Relaxed surfaces of K2Ga7Sn (P-4m2)

Miller indices refer to the conventional cell with roughly a = 4.5 Å, c = 11.4 Å. A slab's termination, or an adsorbate's site, needn't be the most stable one. Unless it was free, the lattice is the bulk crystal's, which may come from another functional.

A (112) slab (28 Ga, 8 K and 4 Sn atoms), relaxed in r2SCAN+rVV10:
40
Lattice="6.3238 0 0 0 12.7971 0 0 0 25.1577" pbc="T T F"
K 1.588 1.346 7.894
K 1.574 7.924 7.912
Ga 4.675 6.594 8.089
Sn 0.262 4.656 8.191
Ga 4.748 12.744 8.262
Ga 3.044 4.635 8.381
Ga 4.72 2.609 8.619
Ga 0.247 10.996 8.606
Ga 2.918 11 8.627
Ga 4.743 9.137 8.847
Ga 1.527 5.366 10.607
Ga 1.562 11.667 10.766
Ga 6.253 3.237 10.97
Sn 3.338 3.236 11.075
Ga 3.283 9.669 11.122
Ga 6.193 9.668 11.136
K 4.748 6.497 11.255
K 4.719 0.053 11.39
Ga 1.505 1.271 11.599
Ga 1.573 7.757 11.719
Ga 4.735 10.025 13.439
Ga 4.667 3.714 13.558
K 1.557 4.932 13.768
K 1.586 11.285 13.903
Ga 0.121 8.113 14.035
Ga 3.031 8.114 14.022
Sn 0.176 1.748 14.083
Ga 3.091 1.747 14.187
Ga 4.724 6.115 14.392
Ga 4.689 12.416 14.551
Ga 1.581 8.645 16.311
Ga 1.558 2.376 16.539
Ga 6.08 6.782 16.53
Ga 3.409 6.786 16.552
Ga 6.206 0.35 16.776
Ga 1.586 5.038 16.896
Sn 3.424 0.329 16.966
Ga 1.513 11.188 17.069
K 4.736 9.858 17.245
K 4.75 3.639 17.264

A (101) slab (42 Ga, 12 K and 6 Sn atoms), relaxed in r2SCAN+rVV10 with the first 24 atoms held:
60
Lattice="8.9432 0 0 0 11.9904 0 0 0 28.0737" pbc="T T F"
K 2.236 0.83 11.929
K 6.707 0.83 11.929
K 0 6.991 11.996
K 4.472 6.991 11.996
Sn 0 3.494 13
Sn 4.472 3.494 13
Ga 2.236 9.489 13
Ga 6.707 9.489 13
Ga 0 10.801 13.527
Ga 4.472 10.801 13.527
Ga 2.236 4.994 13.603
Ga 6.707 4.994 13.603
Ga 0 1.16 14.471
Ga 4.472 1.16 14.471
Ga 2.236 7.343 14.547
Ga 6.707 7.343 14.547
Ga 2.236 2.66 15.074
Ga 6.707 2.66 15.074
Ga 0 8.655 15.074
Ga 4.472 8.655 15.074
K 0 5.324 16.145
K 4.472 5.324 16.145
K 2.236 11.153 16.078
K 6.707 11.153 16.078
K 2.242 2.544 7.6
K 8.939 8.75 7.687
Sn 4.491 5.23 8.699
Sn 8.921 5.207 8.694
Ga 2.279 11.189 8.963
Ga 6.671 11.203 8.983
Ga 4.481 0.447 9.405
Ga 8.939 0.387 9.375
Ga 2.239 6.54 9.524
Ga 6.7 6.571 9.517
Ga 8.877 2.87 10.146
Ga 4.526 2.9 10.166
Ga 2.271 8.977 10.256
Ga 6.68 8.978 10.287
Ga 2.232 4.328 10.934
Ga 6.708 4.349 10.925
Ga 0.004 10.304 10.983
Ga 4.471 10.32 10.956
Sn 4.494 1.888 17.121
Sn 8.934 1.852 17.125
Ga 2.233 7.855 17.13
Ga 6.701 7.875 17.103
Ga 0.032 9.209 17.814
Ga 4.424 9.206 17.861
Ga 2.187 3.29 18.069
Ga 6.782 3.309 18.173
Ga 2.232 5.759 18.732
Ga 6.71 5.83 18.779
Ga 0.013 11.602 18.787
Ga 4.457 11.64 18.792
Ga 0.041 6.968 19.121
Ga 2.214 0.918 19.205
Ga 6.727 0.92 19.241
Ga 4.432 6.975 19.155
K 6.714 9.431 20.401
K 4.442 3.574 20.543

A (100) slab (21 Ga, 6 K and 3 Sn atoms), relaxed in r2SCAN+rVV10 with the first 10 atoms held:
30
Lattice="4.4716 0 0 0 11.1254 0 0 0 26.739" pbc="T T F"
Ga 2.236 0 12.252
Ga 0 1.414 12.252
Ga 0 3.946 12.252
Ga 2.236 5.563 12.252
K 0 8.433 12.252
Ga 0 0 14.487
K 2.236 2.692 14.487
Sn 0 5.563 14.487
Ga 2.236 7.179 14.487
Ga 2.236 9.711 14.487
K 0 8.484 7.376
Ga 0 4.056 7.627
Ga 2.236 5.441 7.739
Ga 2.236 0.208 7.835
Ga 0 1.487 7.767
Ga 2.236 7.195 9.742
Ga 2.236 9.738 9.906
Ga 0 0.07 10.018
Sn 0 5.551 10.014
K 2.236 2.759 10.062
K 0 8.387 16.663
Ga 2.236 11.123 16.671
Ga 0 1.477 16.827
Ga 2.236 5.597 16.753
Ga 0 4.027 16.891
Ga 2.236 7.204 18.874
Ga 2.236 9.736 18.901
Ga 0 10.992 18.854
Sn 0 5.646 19.134
K 2.236 2.67 19.334

A (116) slab (49 Ga, 14 K and 7 Sn atoms), relaxed in r2SCAN+rVV10:
70
Lattice="6.3238 0 0 0 21.9929 0 0 0 26.3467" pbc="T T F"
K 4.709 19.395 7.822
Ga 4.782 1.357 7.857
Sn 0.368 3.186 8.065
Ga 3.011 3.062 8.319
Ga 4.798 12.096 8.308
K 4.755 8.498 8.358
Ga 0.355 13.759 8.351
Ga 2.865 13.721 8.46
Ga 4.765 15.408 8.77
Ga 4.707 4.868 8.9
Ga 1.521 20.082 8.873
K 1.585 16.668 9.574
Sn 3.197 0.122 9.79
Ga 6.297 0.116 9.787
Ga 1.611 9.112 9.9
K 1.603 5.769 9.965
Ga 3.07 11.233 10.109
Ga 0.078 11.183 10.165
Ga 1.464 2.169 10.499
Ga 1.529 13.237 10.697
Ga 4.702 17.295 10.755
Ga 4.766 6.141 11.185
Sn 0.155 19.39 11.311
Ga 3.072 19.356 11.34
K 4.73 2.821 11.542
Ga 3.31 8.304 11.713
Ga 6.184 8.335 11.682
K 4.722 13.868 11.728
Ga 4.689 21.379 12.027
Ga 4.706 10.544 12.087
Ga 1.569 3.448 12.719
Ga 1.503 14.671 12.702
K 1.558 0.117 13.073
Ga 0.132 5.628 13.173
Ga 3.052 5.628 13.173
Sn 3.321 16.624 13.173
Ga 6.217 16.624 13.173
K 1.558 11.139 13.274
Ga 1.569 7.808 13.628
Ga 1.503 18.578 13.645
Ga 4.706 0.712 14.26
Ga 4.689 11.869 14.319
Ga 3.31 2.952 14.634
K 4.722 19.381 14.619
Ga 6.184 2.921 14.665
K 4.73 8.435 14.805
Sn 0.155 13.859 15.036
Ga 3.072 13.893 15.007
Ga 4.766 5.115 15.162
Ga 4.702 15.954 15.591
Ga 1.529 20.012 15.65
Ga 1.464 9.087 15.848
Ga 3.07 0.023 16.237
Ga 0.078 0.073 16.182
Ga 1.611 2.144 16.446
K 1.603 5.487 16.382
Sn 3.197 11.134 16.557
Ga 6.297 11.14 16.56
K 1.585 16.581 16.773
Ga 4.707 6.388 17.447
Ga 1.521 13.167 17.474
Ga 4.765 17.841 17.577
Ga 2.865 19.528 17.886
K 4.755 2.758 17.988
Ga 3.011 8.194 18.027
Ga 0.355 19.49 17.996
Ga 4.798 21.153 18.038
Sn 0.368 8.07 18.282
Ga 4.782 9.899 18.49
K 4.709 13.853 18.524

A (103) slab (28 Ga, 8 K and 4 Sn atoms), relaxed in r2SCAN+rVV10 with the first 20 atoms held:
40
Lattice="4.4716 0 0 0 17.4279 0 0 0 25.5509" pbc="T T F"
Sn 0 0.109 10.635
Ga 2.236 8.823 10.635
Ga 0 14.784 10.817
Ga 2.236 6.199 10.973
K 2.236 12.263 11.279
K 0 3.663 11.417
Ga 0 9.726 11.723
Ga 2.236 1.141 11.879
Ga 0 7.102 12.062
Ga 2.236 15.816 12.062
Ga 2.236 5.381 13.489
Sn 0 14.095 13.489
Ga 0 11.342 13.672
Ga 2.236 2.757 13.828
K 2.236 8.821 14.134
K 0 0.221 14.272
Ga 0 6.284 14.578
Ga 2.236 15.127 14.734
Ga 0 3.66 14.916
Ga 2.236 12.374 14.916
Ga 0 0.948 7.831
Sn 0 3.678 7.756
Ga 2.236 12.396 7.82
K 2.236 15.828 8.037
Ga 2.236 9.917 8.192
K 0 7.179 8.301
Ga 0 13.167 8.801
Ga 2.236 4.499 9.093
Ga 2.236 1.87 9.213
Ga 0 10.584 9.257
Ga 2.236 1.894 16.293
Sn 0 10.624 16.284
Ga 0 7.868 16.638
Ga 2.236 16.734 16.756
K 2.236 5.303 17.283
Ga 0 2.558 17.368
K 0 14.051 17.538
Ga 2.236 8.812 17.607
Ga 0 0.072 17.726
Ga 2.236 11.426 17.825

A (114) slab (35 Ga, 10 K and 5 Sn atoms), relaxed in r2SCAN+rVV10:
50
Lattice="6.3238 0 0 0 16.8445 0 0 0 25.8676" pbc="T T F"
K 4.745 4.454 7.546
Sn 0.345 16.08 8.424
Ga 4.717 14.276 8.46
Ga 2.988 16.065 8.641
Ga 1.589 5.77 8.773
Ga 3.477 7.444 8.756
Ga 6.014 7.433 8.785
Ga 4.707 1.074 8.913
Ga 1.582 9.119 8.918
K 4.736 10.608 9.128
K 1.591 2.216 9.723
Ga 1.513 11.321 10.417
Ga 4.753 2.992 10.733
Sn 3.279 13.442 10.709
Ga 6.267 13.458 10.651
Ga 3.105 5.05 10.881
Ga 0.051 5.062 10.871
Ga 1.507 15.585 10.972
Ga 4.722 7.084 11.085
K 4.744 16.475 11.88
K 1.562 7.979 11.972
Ga 4.689 8.967 12.747
Ga 1.573 0.511 12.823
Ga 3.193 2.6 12.934
Ga 6.3 2.6 12.934
Sn 0.159 11.022 12.934
Ga 3.07 11.022 12.934
Ga 1.573 4.689 13.045
Ga 4.689 13.078 13.121
K 1.562 14.065 13.896
K 4.744 5.569 13.987
Ga 4.722 14.96 14.782
Ga 1.507 6.46 14.896
Ga 0.051 0.138 14.997
Ga 3.105 0.15 14.987
Ga 4.753 2.208 15.134
Sn 3.279 8.603 15.159
Ga 6.267 8.587 15.216
Ga 1.513 10.723 15.45
K 1.591 2.984 16.145
K 4.736 11.436 16.74
Ga 4.707 4.126 16.955
Ga 1.582 12.925 16.95
Ga 3.477 14.601 17.111
Ga 6.014 14.611 17.083
Ga 1.589 16.274 17.095
Ga 2.988 5.98 17.227
Sn 0.345 5.965 17.443
Ga 4.717 7.768 17.408
K 4.745 0.746 18.321

A (102) slab (42 Ga, 12 K and 6 Sn atoms), relaxed in r2SCAN+rVV10 with the first 26 atoms held:
60
Lattice="8.9432 0 0 0 14.2743 0 0 0 26.0715" pbc="T T F"
Ga 2.236 2.935 11.321
Ga 6.707 2.935 11.321
Ga 2.236 10.072 11.321
Ga 6.707 10.072 11.321
K 2.236 13.571 11.265
K 6.707 13.571 11.265
Ga 2.236 7.569 12.178
Ga 6.707 7.569 12.178
Ga 0 11.174 12.207
Ga 4.472 11.174 12.207
Sn 0 1.534 13.064
Sn 4.472 1.534 13.064
K 0 5.172 13.12
K 4.472 5.172 13.12
Ga 0 8.671 13.064
Ga 4.472 8.671 13.064
Ga 0 13.147 13.793
Ga 4.472 13.147 13.793
Ga 2.236 2.794 14.077
Ga 6.707 2.794 14.077
Ga 2.236 0.133 14.806
Ga 6.707 0.133 14.806
Ga 2.236 7.27 14.806
Ga 6.707 7.27 14.806
K 2.236 10.769 14.75
K 6.707 10.769 14.75
K 2.236 2.345 7.548
Ga 2.236 13.087 7.831
Ga 6.707 13.158 7.839
Ga 0.001 14.002 8.63
Ga 4.471 14.002 8.63
Ga 2.236 10.712 8.674
Ga 6.707 10.745 8.698
K 0 7.995 9.398
K 4.471 7.995 9.398
Sn 4.496 4.43 9.472
Sn 8.918 4.43 9.472
Ga 0.011 11.531 9.622
Ga 4.46 11.531 9.622
Ga 4.507 1.777 10.201
Ga 8.908 1.777 10.201
Ga 2.236 5.475 10.675
Ga 6.707 5.491 10.679
Ga 2.236 4.816 15.676
Ga 6.707 4.837 15.7
Ga 0.026 8.38 15.83
Ga 4.445 8.38 15.83
Ga 0.034 5.879 16.438
Ga 4.437 5.879 16.438
Sn 0.016 12.957 16.485
Sn 4.456 12.957 16.485
K 4.476 2.344 16.927
K 8.939 2.344 16.927
Ga 0.02 10.337 17.499
Ga 4.452 10.337 17.499
Ga 2.236 14.037 17.813
Ga 6.707 13.961 17.806
Ga 2.236 11.42 18.209
Ga 6.707 11.377 18.217
K 6.707 7.755 18.44
